Relaxed structures from a DFT study of Cl substituting for Al at the Σ5 (210)[001] symmetric tilt grain boundary in CsCl-type RuAl

They can include metastable forms and reference structures, such as a clean host or a free molecule. Learned potentials proposed many of the starting structures, and made any amorphous part.

A periodic cell (Al101ClRu102), relaxed in r2SCAN with the first 36 atoms held:
204
Lattice="8.9491 0 0 0 13.3405 0 0 0 23.1187" pbc="T T T"
Al 1.492 8.792 0.239
Al 4.475 8.792 0.239
Al 7.458 8.792 0.239
Ru 0 10.866 0.193
Ru 2.983 10.866 0.193
Ru 5.966 10.866 0.193
Al 1.492 2.019 0.323
Al 4.475 2.019 0.323
Al 7.458 2.019 0.323
Ru 0 4.009 0.529
Ru 2.983 4.009 0.529
Ru 5.966 4.009 0.529
Al 1.492 5.805 1.626
Al 4.475 5.805 1.626
Al 7.458 5.805 1.626
Al 1.492 12.457 1.63
Al 4.475 12.457 1.63
Al 7.458 12.457 1.63
Ru 0 7.885 1.984
Ru 2.983 7.885 1.984
Ru 5.966 7.885 1.984
Al 1.492 3.628 21.249
Al 4.475 3.628 21.249
Al 7.458 3.628 21.249
Ru 0 8.159 21.508
Ru 2.983 8.159 21.508
Ru 5.966 8.159 21.508
Ru 0 1.497 21.608
Ru 2.983 1.497 21.608
Ru 5.966 1.497 21.608
Al 1.492 12.789 22.153
Al 4.475 12.789 22.153
Al 7.458 12.789 22.153
Ru 1.492 6.187 22.344
Ru 4.475 6.187 22.344
Ru 7.458 6.187 22.344
Ru 0.001 1.169 2.052
Ru 2.983 1.169 2.052
Ru 5.966 1.169 2.051
Al 1.492 3.214 2.717
Al 4.473 3.214 2.72
Al 7.46 3.214 2.72
Al 1.492 9.865 2.735
Al 4.473 9.865 2.731
Al 7.46 9.865 2.731
Ru 0.001 5.16 3.466
Ru 2.983 5.16 3.466
Ru 5.967 5.159 3.467
Ru -0.001 11.803 3.459
Ru 2.985 11.803 3.459
Ru 5.966 11.799 3.457
Al 1.492 0.493 4.096
Al 4.478 0.496 4.091
Al 7.455 0.496 4.091
Al 1.492 7.196 4.055
Al 4.474 7.194 4.056
Al 7.459 7.194 4.056
Ru 0.003 2.484 4.718
Ru 2.981 2.484 4.717
Ru 5.966 2.489 4.715
Ru 2.985 9.162 4.712
Ru 5.966 9.164 4.708
Ru 8.948 9.162 4.711
Al 1.492 4.444 5.466
Al 4.47 4.448 5.461
Al 7.462 4.448 5.461
Al 1.492 11.1 5.49
Al 4.478 11.107 5.503
Al 7.455 11.107 5.502
Ru 0.004 6.491 6.048
Ru 2.979 6.491 6.048
Ru 5.966 6.492 6.043
Ru 2.991 13.136 6.081
Ru 5.966 13.133 6.078
Ru 8.942 13.136 6.081
Al 1.492 1.802 6.722
Al 4.472 1.812 6.709
Al 7.46 1.812 6.71
Al 1.492 8.486 6.684
Al 4.477 8.48 6.676
Al 7.455 8.479 6.676
Ru 2.985 3.758 7.467
Ru 5.966 3.789 7.457
Ru 8.947 3.758 7.467
Ru 2.999 10.384 7.529
Ru 5.967 10.389 7.529
Ru 8.933 10.384 7.529
Al 1.492 12.386 7.915
Al 1.492 5.801 7.965
Al 4.465 5.811 7.952
Al 7.467 5.811 7.951
Al 4.482 12.485 8.029
Al 7.45 12.486 8.029
Ru 5.966 1.188 8.731
Ru 2.983 7.787 8.782
Ru 5.966 7.786 8.771
Ru 8.948 7.787 8.781
Ru 0.043 1.161 8.859
Ru 2.94 1.161 8.859
Al 4.462 3.104 9.507
Al 7.47 3.104 9.507
Al 1.492 3.165 9.541
Al 1.491 9.72 9.636
Al 4.478 9.703 9.667
Al 7.455 9.702 9.668
Ru 5.967 5.205 9.931
Ru 2.997 5.224 9.958
Ru 8.936 5.223 9.957
Ru 5.966 11.813 10.036
Ru 0.009 11.859 10.04
Ru 2.974 11.858 10.04
Cl 1.492 0.278 10.391
Al 4.569 0.551 10.64
Al 7.363 0.552 10.639
Ru 1.489 7.212 10.772
Ru 4.491 7.2 10.775
Ru 7.441 7.2 10.775
Ru 5.965 2.486 11.762
Al 4.511 4.643 11.818
Al 7.422 4.643 11.818
Al 1.492 4.688 11.814
Ru 3.011 2.685 11.932
Ru 8.921 2.684 11.931
Al 1.492 11.257 11.921
Al 4.465 11.329 11.884
Al 7.467 11.329 11.884
Ru 2.992 9.32 12.1
Ru 5.966 9.345 12.098
Ru 8.94 9.32 12.102
Al 1.491 0.896 13.082
Al 4.447 0.905 13.2
Al 7.485 0.906 13.2
Al 1.492 7.542 13.199
Al 4.485 7.548 13.198
Al 7.448 7.548 13.198
Ru 2.995 5.493 13.578
Ru 5.966 5.488 13.602
Ru 8.937 5.493 13.578
Ru 0.005 12.186 13.609
Ru 2.978 12.186 13.609
Ru 5.966 12.195 13.603
Al 1.492 3.477 14.223
Al 4.455 3.475 14.262
Al 7.478 3.475 14.262
Al 1.492 10.128 14.306
Al 4.476 10.142 14.282
Al 7.456 10.142 14.282
Ru 0.021 1.547 15.017
Ru 2.962 1.547 15.018
Ru 5.966 1.552 15.023
Ru 2.987 8.188 15.033
Ru 5.966 8.194 15.04
Ru 8.945 8.188 15.033
Al 1.492 6.155 15.626
Al 4.47 6.153 15.641
Al 7.463 6.153 15.641
Al 1.491 12.858 15.651
Al 4.471 12.863 15.653
Al 7.462 12.863 15.653
Ru 0.008 4.171 16.271
Ru 2.976 4.171 16.271
Ru 5.967 4.169 16.267
Ru 2.986 10.864 16.276
Ru 5.966 10.866 16.268
Ru 8.947 10.864 16.277
Al 1.492 8.889 17.013
Al 4.473 8.89 17.017
Al 7.46 8.89 17.017
Al 1.492 2.232 17.082
Al 4.467 2.233 17.071
Al 7.465 2.233 17.071
Ru 0 0.21 17.64
Ru 2.983 0.211 17.64
Ru 5.966 0.216 17.637
Ru 0.002 6.837 17.619
Ru 2.982 6.837 17.619
Ru 5.967 6.839 17.62
Al 1.492 4.845 18.258
Al 4.475 4.843 18.252
Al 7.458 4.843 18.252
Al 1.492 11.527 18.264
Al 4.477 11.529 18.264
Al 7.455 11.529 18.264
Ru 0.001 9.549 19.001
Ru 2.983 9.549 19.002
Ru 5.967 9.548 19.001
Ru -0.001 2.945 19.111
Ru 2.985 2.945 19.111
Ru 5.966 2.944 19.109
Al 1.492 7.522 19.531
Al 4.474 7.522 19.53
Al 7.459 7.522 19.53
Al 1.492 0.862 19.599
Al 4.475 0.862 19.598
Al 7.457 0.863 19.598
Ru 0 12.175 20.287
Ru 2.983 12.175 20.287
Ru 5.966 12.176 20.286
Ru 0 5.552 20.363
Ru 2.984 5.552 20.363
Ru 5.966 5.553 20.361
Al 1.492 10.257 21.023
Al 4.475 10.257 21.022
Al 7.458 10.257 21.022

A periodic cell (Al101ClRu102), relaxed in r2SCAN with the first 36 atoms held:
204
Lattice="8.9491 0 0 0 13.3405 0 0 0 23.1187" pbc="T T T"
Al 1.492 8.792 0.239
Al 4.475 8.792 0.239
Al 7.458 8.792 0.239
Ru 0 10.866 0.193
Ru 2.983 10.866 0.193
Ru 5.966 10.866 0.193
Al 1.492 2.019 0.323
Al 4.475 2.019 0.323
Al 7.458 2.019 0.323
Ru 0 4.009 0.529
Ru 2.983 4.009 0.529
Ru 5.966 4.009 0.529
Al 1.492 5.805 1.626
Al 4.475 5.805 1.626
Al 7.458 5.805 1.626
Al 1.492 12.457 1.63
Al 4.475 12.457 1.63
Al 7.458 12.457 1.63
Ru 0 7.885 1.984
Ru 2.983 7.885 1.984
Ru 5.966 7.885 1.984
Al 1.492 3.628 21.249
Al 4.475 3.628 21.249
Al 7.458 3.628 21.249
Ru 0 8.159 21.508
Ru 2.983 8.159 21.508
Ru 5.966 8.159 21.508
Ru 0 1.497 21.608
Ru 2.983 1.497 21.608
Ru 5.966 1.497 21.608
Al 1.492 12.789 22.153
Al 4.475 12.789 22.153
Al 7.458 12.789 22.153
Ru 1.492 6.187 22.344
Ru 4.475 6.187 22.344
Ru 7.458 6.187 22.344
Ru 0 1.173 2.054
Ru 2.983 1.173 2.054
Ru 5.966 1.173 2.054
Al 1.492 3.227 2.712
Al 4.476 3.227 2.712
Al 7.457 3.227 2.712
Al 1.492 9.871 2.728
Al 4.475 9.871 2.729
Al 7.458 9.871 2.729
Ru 0 5.178 3.465
Ru 2.984 5.179 3.465
Ru 5.966 5.179 3.466
Ru 0.001 11.811 3.464
Ru 2.983 11.811 3.464
Ru 5.966 11.812 3.464
Al 1.492 0.508 4.097
Al 4.475 0.508 4.098
Al 7.458 0.507 4.098
Al 1.492 7.22 4.051
Al 4.474 7.22 4.053
Al 7.458 7.22 4.053
Ru 2.985 2.509 4.705
Ru 5.966 2.508 4.707
Ru 8.948 2.509 4.705
Ru 0.001 9.195 4.716
Ru 2.983 9.195 4.716
Ru 5.967 9.194 4.716
Al 1.492 4.483 5.446
Al 4.475 4.483 5.448
Al 7.457 4.483 5.448
Al 1.492 11.141 5.52
Al 4.477 11.141 5.519
Al 7.456 11.14 5.519
Ru 0.001 6.536 6.042
Ru 2.982 6.536 6.042
Ru 5.966 6.537 6.043
Ru 0 13.161 6.084
Ru 2.984 13.161 6.084
Ru 5.967 13.162 6.087
Al 4.472 1.849 6.703
Al 7.46 1.849 6.703
Al 1.492 1.851 6.694
Al 1.491 8.533 6.69
Al 4.474 8.531 6.689
Al 7.458 8.531 6.689
Ru 0.002 3.833 7.434
Ru 2.982 3.833 7.434
Ru 5.966 3.831 7.436
Ru 2.986 10.443 7.545
Ru 8.946 10.444 7.544
Ru 5.966 10.439 7.551
Al 1.492 5.858 7.956
Al 4.474 5.859 7.951
Al 7.458 5.858 7.951
Al 1.492 12.514 8.053
Al 4.47 12.515 8.056
Al 7.464 12.515 8.056
Ru 0.013 1.212 8.719
Ru 2.971 1.212 8.72
Ru 5.966 1.207 8.725
Ru 0 7.829 8.78
Ru 2.983 7.83 8.779
Ru 5.966 7.835 8.786
Al 1.492 3.143 9.467
Al 4.472 3.135 9.459
Al 7.461 3.134 9.459
Al 1.491 9.768 9.628
Al 4.468 9.775 9.661
Al 7.465 9.775 9.661
Ru 2.99 5.246 9.935
Ru 5.967 5.245 9.932
Ru 8.944 5.246 9.935
Ru 0.012 11.903 10.091
Ru 2.972 11.903 10.09
Ru 5.967 11.885 10.075
Al 1.492 0.641 10.637
Al 4.455 0.61 10.572
Al 7.479 0.611 10.572
Ru 1.491 7.23 10.764
Ru 4.467 7.23 10.764
Ru 7.465 7.229 10.764
Ru 3.005 2.616 11.7
Ru 8.927 2.616 11.701
Ru 5.966 2.497 11.755
Al 1.492 4.64 11.786
Al 4.49 4.612 11.783
Al 7.442 4.612 11.783
Al 1.491 11.234 11.877
Al 4.471 11.325 11.901
Al 7.462 11.325 11.901
Ru 2.995 9.307 12.135
Ru 5.966 9.324 12.108
Ru 8.937 9.307 12.135
Al 4.564 0.843 13.143
Al 7.367 0.842 13.143
Al 1.491 7.504 13.198
Al 4.488 7.503 13.196
Al 7.444 7.503 13.196
Cl 1.49 0.574 13.329
Ru 2.994 5.449 13.556
Ru 5.966 5.431 13.572
Ru 8.939 5.448 13.556
Ru 0.01 12.138 13.646
Ru 2.972 12.139 13.645
Ru 5.965 12.11 13.655
Al 4.465 3.44 14.254
Al 7.467 3.44 14.254
Al 1.492 3.51 14.252
Al 1.491 10.07 14.318
Al 4.48 10.068 14.301
Al 7.451 10.068 14.301
Ru 0.053 1.474 14.871
Ru 2.929 1.474 14.871
Ru 5.965 1.516 15.024
Ru 2.985 8.131 15.039
Ru 5.966 8.133 15.044
Ru 8.947 8.131 15.039
Al 1.491 6.093 15.632
Al 4.469 6.099 15.637
Al 7.463 6.099 15.637
Al 4.476 12.824 15.686
Al 7.455 12.824 15.686
Al 1.491 12.75 15.809
Ru 2.987 4.1 16.262
Ru 5.966 4.129 16.268
Ru 8.946 4.1 16.262
Ru 2.996 10.808 16.292
Ru 5.966 10.817 16.294
Ru 8.936 10.808 16.291
Al 1.492 8.842 17.021
Al 4.477 8.84 17.027
Al 7.455 8.839 17.027
Al 1.492 2.183 17.058
Al 4.473 2.194 17.072
Al 7.458 2.194 17.072
Ru 2.992 0.19 17.649
Ru 8.939 0.19 17.649
Ru 0.002 6.794 17.618
Ru 2.982 6.794 17.618
Ru 5.966 6.799 17.623
Ru 5.966 0.182 17.651
Al 1.492 4.808 18.248
Al 4.473 4.811 18.253
Al 7.46 4.811 18.253
Al 1.491 11.491 18.288
Al 4.476 11.496 18.282
Al 7.456 11.496 18.282
Ru 0.001 9.518 19.008
Ru 2.982 9.518 19.008
Ru 5.966 9.52 19.012
Ru 0.002 2.92 19.104
Ru 2.982 2.92 19.104
Ru 5.966 2.925 19.11
Al 1.492 7.494 19.529
Al 4.473 7.494 19.53
Al 7.46 7.494 19.53
Al 1.492 0.847 19.602
Al 4.479 0.849 19.608
Al 7.454 0.849 19.608
Ru 0 12.167 20.292
Ru 2.984 12.166 20.292
Ru 5.966 12.163 20.295
Ru 0.001 5.539 20.365
Ru 2.983 5.539 20.365
Ru 5.967 5.539 20.365
Al 1.492 10.254 21.022
Al 4.473 10.254 21.024
Al 7.46 10.254 21.024

A periodic cell (Al101ClRu102), relaxed in r2SCAN with the first 36 atoms held:
204
Lattice="8.9491 0 0 0 13.3405 0 0 0 23.1187" pbc="T T T"
Al 1.492 8.792 0.239
Al 4.475 8.792 0.239
Al 7.458 8.792 0.239
Ru 0 10.866 0.193
Ru 2.983 10.866 0.193
Ru 5.966 10.866 0.193
Al 1.492 2.019 0.323
Al 4.475 2.019 0.323
Al 7.458 2.019 0.323
Ru 0 4.009 0.529
Ru 2.983 4.009 0.529
Ru 5.966 4.009 0.529
Al 1.492 5.805 1.626
Al 4.475 5.805 1.626
Al 7.458 5.805 1.626
Al 1.492 12.457 1.63
Al 4.475 12.457 1.63
Al 7.458 12.457 1.63
Ru 0 7.885 1.984
Ru 2.983 7.885 1.984
Ru 5.966 7.885 1.984
Al 1.492 3.628 21.249
Al 4.475 3.628 21.249
Al 7.458 3.628 21.249
Ru 0 8.159 21.508
Ru 2.983 8.159 21.508
Ru 5.966 8.159 21.508
Ru 0 1.497 21.608
Ru 2.983 1.497 21.608
Ru 5.966 1.497 21.608
Al 1.492 12.789 22.153
Al 4.475 12.789 22.153
Al 7.458 12.789 22.153
Ru 1.492 6.187 22.344
Ru 4.475 6.187 22.344
Ru 7.458 6.187 22.344
Ru 0 1.165 2.051
Ru 2.983 1.165 2.051
Ru 5.966 1.165 2.051
Al 1.492 3.217 2.714
Al 4.474 3.217 2.714
Al 7.458 3.217 2.714
Al 1.492 9.856 2.742
Al 4.476 9.854 2.744
Al 7.457 9.854 2.744
Ru 0 5.165 3.466
Ru 2.984 5.165 3.466
Ru 5.966 5.164 3.466
Ru 0 11.79 3.461
Ru 2.983 11.79 3.461
Ru 5.966 11.791 3.461
Al 1.492 0.489 4.091
Al 4.475 0.487 4.093
Al 7.458 0.487 4.093
Al 1.492 7.196 4.06
Al 4.476 7.195 4.063
Al 7.457 7.195 4.063
Ru 0 2.484 4.705
Ru 2.983 2.484 4.705
Ru 5.966 2.484 4.705
Ru 0.001 9.159 4.73
Ru 2.983 9.16 4.73
Ru 5.967 9.159 4.734
Al 1.492 4.452 5.45
Al 4.475 4.455 5.45
Al 7.458 4.455 5.45
Al 1.492 11.097 5.521
Al 4.477 11.098 5.519
Al 7.456 11.098 5.519
Ru 0.002 6.497 6.057
Ru 2.98 6.497 6.057
Ru 5.966 6.499 6.063
Ru 0.003 13.122 6.07
Ru 2.982 13.122 6.07
Ru 5.966 13.123 6.072
Al 1.492 1.807 6.696
Al 4.474 1.809 6.694
Al 7.458 1.808 6.694
Al 1.491 8.482 6.72
Al 4.466 8.477 6.719
Al 7.466 8.477 6.721
Ru 2.984 3.785 7.436
Ru 5.966 3.789 7.439
Ru 8.948 3.785 7.436
Ru 2.989 10.386 7.547
Ru 8.944 10.387 7.547
Ru 5.966 10.379 7.558
Al 1.491 5.805 7.973
Al 4.468 5.814 7.975
Al 7.465 5.814 7.976
Al 1.492 12.459 8.035
Al 4.47 12.468 8.027
Al 7.463 12.468 8.027
Ru 2.985 1.141 8.712
Ru 5.966 1.15 8.71
Ru 8.948 1.14 8.711
Ru 0.021 7.76 8.849
Ru 2.962 7.759 8.846
Ru 5.965 7.78 8.82
Al 1.491 3.054 9.441
Al 4.468 3.061 9.451
Al 7.465 3.062 9.451
Al 1.492 9.722 9.649
Al 4.468 9.688 9.707
Al 7.464 9.688 9.706
Ru 5.966 5.152 9.95
Ru 0.01 5.159 9.964
Ru 2.975 5.157 9.962
Ru 5.967 11.821 10.024
Ru 2.99 11.822 10.054
Ru 8.942 11.821 10.054
Al 1.492 0.525 10.578
Al 4.482 0.531 10.58
Al 7.451 0.531 10.58
Ru 4.477 7.086 10.794
Ru 7.449 7.086 10.794
Ru 1.497 7.125 10.901
Ru 2.986 2.41 11.699
Ru 8.945 2.411 11.699
Ru 5.966 2.457 11.717
Al 1.492 4.453 11.807
Al 4.459 4.506 11.807
Al 7.474 4.507 11.807
Al 1.491 11.359 11.888
Al 4.492 11.357 11.886
Al 7.441 11.357 11.886
Ru 0.019 9.362 12.078
Ru 2.964 9.364 12.078
Ru 5.966 9.382 12.083
Cl 1.492 7.811 13.094
Al 1.492 0.898 13.185
Al 4.491 0.903 13.187
Al 7.441 0.903 13.187
Al 4.574 7.529 13.153
Al 7.359 7.529 13.153
Ru 5.966 5.439 13.537
Ru 0.008 5.452 13.544
Ru 2.976 5.451 13.544
Ru 2.992 12.2 13.606
Ru 5.966 12.184 13.628
Ru 8.94 12.2 13.606
Al 1.492 3.482 14.335
Al 4.455 3.495 14.314
Al 7.479 3.495 14.314
Al 4.479 10.139 14.285
Al 7.453 10.139 14.285
Al 1.491 10.292 14.374
Ru 0.06 8.146 14.88
Ru 2.922 8.146 14.879
Ru 2.985 1.542 15.026
Ru 8.947 1.541 15.026
Ru 5.966 1.559 15.032
Ru 5.966 8.183 15.032
Al 4.469 6.147 15.611
Al 7.464 6.147 15.611
Al 1.492 6.094 15.667
Al 1.492 12.857 15.668
Al 4.479 12.858 15.664
Al 7.453 12.858 15.665
Ru 2.99 4.171 16.295
Ru 5.967 4.182 16.285
Ru 8.943 4.171 16.295
Ru 3 10.852 16.283
Ru 5.966 10.852 16.273
Ru 8.933 10.853 16.284
Al 1.492 8.885 16.98
Al 4.465 8.881 16.997
Al 7.468 8.882 16.997
Al 1.492 2.23 17.085
Al 4.476 2.232 17.088
Al 7.456 2.232 17.088
Ru 2.984 0.206 17.644
Ru 5.966 0.212 17.646
Ru 8.948 0.206 17.644
Ru 5.967 6.843 17.604
Ru 2.988 6.86 17.587
Ru 8.945 6.86 17.587
Al 1.492 4.859 18.265
Al 4.473 4.858 18.265
Al 7.46 4.858 18.265
Al 1.492 11.525 18.265
Al 4.481 11.526 18.272
Al 7.451 11.526 18.272
Ru 0.003 9.546 18.99
Ru 2.981 9.546 18.989
Ru 5.967 9.543 18.995
Ru 0.002 2.948 19.112
Ru 2.982 2.948 19.112
Ru 5.966 2.95 19.116
Al 1.492 7.524 19.516
Al 4.474 7.524 19.522
Al 7.458 7.524 19.522
Al 1.492 0.863 19.598
Al 4.473 0.865 19.599
Al 7.459 0.865 19.6
Ru 0 12.175 20.289
Ru 2.983 12.175 20.289
Ru 5.966 12.175 20.29
Ru 0.001 5.562 20.357
Ru 2.984 5.562 20.357
Ru 5.966 5.556 20.363
Al 1.492 10.255 21.018
Al 4.473 10.254 21.016
Al 7.459 10.254 21.016

A periodic cell (Al101ClRu102), relaxed in r2SCAN with the first 36 atoms held:
204
Lattice="8.9491 0 0 0 13.3405 0 0 0 23.1187" pbc="T T T"
Al 1.492 8.792 0.239
Al 4.475 8.792 0.239
Al 7.458 8.792 0.239
Ru 0 10.866 0.193
Ru 2.983 10.866 0.193
Ru 5.966 10.866 0.193
Al 1.492 2.019 0.323
Al 4.475 2.019 0.323
Al 7.458 2.019 0.323
Ru 0 4.009 0.529
Ru 2.983 4.009 0.529
Ru 5.966 4.009 0.529
Al 1.492 5.805 1.626
Al 4.475 5.805 1.626
Al 7.458 5.805 1.626
Al 1.492 12.457 1.63
Al 4.475 12.457 1.63
Al 7.458 12.457 1.63
Ru 0 7.885 1.984
Ru 2.983 7.885 1.984
Ru 5.966 7.885 1.984
Al 1.492 3.628 21.249
Al 4.475 3.628 21.249
Al 7.458 3.628 21.249
Ru 0 8.159 21.508
Ru 2.983 8.159 21.508
Ru 5.966 8.159 21.508
Ru 0 1.497 21.608
Ru 2.983 1.497 21.608
Ru 5.966 1.497 21.608
Al 1.492 12.789 22.153
Al 4.475 12.789 22.153
Al 7.458 12.789 22.153
Ru 1.492 6.187 22.344
Ru 4.475 6.187 22.344
Ru 7.458 6.187 22.344
Ru 0 1.167 2.052
Ru 2.984 1.167 2.051
Ru 5.966 1.167 2.054
Al 1.492 3.219 2.712
Al 4.475 3.219 2.712
Al 7.458 3.22 2.712
Al 1.492 9.861 2.739
Al 4.475 9.86 2.739
Al 7.458 9.86 2.739
Ru 0.001 5.167 3.463
Ru 2.983 5.167 3.463
Ru 5.966 5.168 3.464
Ru 0 11.799 3.459
Ru 2.984 11.799 3.459
Ru 5.966 11.798 3.458
Al 1.492 0.492 4.092
Al 4.474 0.489 4.101
Al 7.459 0.489 4.101
Al 1.492 7.204 4.058
Al 4.473 7.203 4.057
Al 7.46 7.203 4.057
Ru 0.001 2.489 4.702
Ru 2.983 2.488 4.702
Ru 5.966 2.488 4.703
Ru 0 9.172 4.725
Ru 2.984 9.172 4.725
Ru 5.967 9.168 4.721
Al 1.492 4.457 5.447
Al 4.476 4.459 5.445
Al 7.456 4.459 5.445
Al 1.492 11.115 5.512
Al 4.482 11.117 5.509
Al 7.452 11.117 5.509
Ru 0 6.505 6.048
Ru 2.983 6.505 6.048
Ru 5.966 6.508 6.048
Ru 0.01 13.133 6.083
Ru 2.974 13.133 6.083
Ru 5.967 13.135 6.084
Al 1.492 1.821 6.697
Al 4.475 1.816 6.695
Al 7.458 1.816 6.695
Al 1.492 8.502 6.7
Al 4.473 8.495 6.703
Al 7.46 8.494 6.703
Ru 2.989 3.791 7.431
Ru 5.966 3.793 7.434
Ru 8.943 3.791 7.431
Ru 2.994 10.426 7.537
Ru 5.967 10.392 7.546
Ru 8.938 10.426 7.537
Al 1.491 5.805 7.955
Al 4.482 5.816 7.96
Al 7.45 5.816 7.961
Al 4.442 12.482 8.034
Al 7.491 12.482 8.034
Al 1.492 12.466 8.077
Ru 2.987 1.158 8.724
Ru 5.966 1.154 8.725
Ru 8.946 1.158 8.724
Ru 2.988 7.76 8.785
Ru 5.965 7.799 8.817
Ru 8.943 7.761 8.786
Al 1.492 3.103 9.428
Al 4.484 3.085 9.452
Al 7.449 3.085 9.452
Al 1.492 9.676 9.483
Al 4.436 9.707 9.667
Al 7.496 9.707 9.667
Ru 0 5.178 9.948
Ru 2.984 5.178 9.948
Ru 5.966 5.2 9.951
Ru 5.966 11.829 9.966
Ru 0.055 11.825 10.209
Ru 2.929 11.824 10.209
Al 4.475 0.549 10.586
Al 7.458 0.549 10.586
Al 1.492 0.654 10.576
Ru 1.491 7.136 10.779
Ru 4.437 7.155 10.794
Ru 7.494 7.154 10.793
Ru 2.99 2.481 11.747
Ru 5.966 2.457 11.747
Ru 8.941 2.481 11.747
Al 1.492 4.54 11.797
Al 4.484 4.55 11.799
Al 7.449 4.55 11.798
Cl 1.492 11.209 11.911
Al 4.625 11.331 11.884
Al 7.307 11.33 11.884
Ru 5.966 9.283 12.097
Ru 0.005 9.444 12.122
Ru 2.978 9.444 12.122
Al 1.491 0.945 13.186
Al 4.474 0.87 13.184
Al 7.458 0.87 13.185
Al 4.45 7.529 13.192
Al 7.482 7.529 13.192
Al 1.492 7.554 13.173
Ru 0.002 5.452 13.539
Ru 2.981 5.452 13.539
Ru 5.966 5.457 13.548
Ru 0.04 12.13 13.482
Ru 2.942 12.13 13.482
Ru 5.966 12.168 13.702
Al 1.492 3.483 14.311
Al 4.478 3.474 14.297
Al 7.455 3.474 14.297
Al 4.462 10.109 14.303
Al 7.47 10.11 14.303
Al 1.492 10.087 14.433
Ru 2.985 1.524 15.011
Ru 5.966 1.527 15.017
Ru 8.947 1.523 15.011
Ru 0.001 8.157 15.033
Ru 2.982 8.157 15.033
Ru 5.966 8.167 15.02
Al 1.492 6.123 15.619
Al 4.477 6.127 15.622
Al 7.456 6.127 15.623
Al 1.491 12.834 15.638
Al 4.455 12.848 15.673
Al 7.477 12.848 15.673
Ru 2.986 4.158 16.282
Ru 5.966 4.16 16.283
Ru 8.946 4.158 16.282
Ru 5.966 10.844 16.282
Ru 2.993 10.862 16.282
Ru 8.939 10.862 16.283
Al 1.492 8.875 17.025
Al 4.477 8.872 17.015
Al 7.456 8.872 17.015
Al 1.492 2.225 17.079
Al 4.474 2.221 17.081
Al 7.459 2.221 17.081
Ru 0.006 0.202 17.639
Ru 2.976 0.202 17.639
Ru 5.966 0.204 17.642
Ru 0.001 6.827 17.614
Ru 2.983 6.827 17.614
Ru 5.966 6.829 17.614
Al 1.492 4.839 18.259
Al 4.475 4.84 18.262
Al 7.458 4.84 18.262
Al 1.492 11.519 18.272
Al 4.479 11.521 18.276
Al 7.453 11.521 18.276
Ru 2.985 9.54 19.001
Ru 5.966 9.537 19.005
Ru 8.948 9.54 19.001
Ru 0.001 2.939 19.113
Ru 2.983 2.939 19.113
Ru 5.967 2.938 19.112
Al 1.492 7.515 19.527
Al 4.474 7.513 19.526
Al 7.459 7.513 19.526
Al 1.492 0.858 19.601
Al 4.473 0.857 19.597
Al 7.459 0.857 19.597
Ru 0.001 12.174 20.29
Ru 2.983 12.173 20.29
Ru 5.966 12.173 20.291
Ru 0.001 5.55 20.365
Ru 2.983 5.55 20.365
Ru 5.966 5.55 20.365
Al 1.492 10.256 21.021
Al 4.474 10.257 21.022
Al 7.459 10.257 21.022
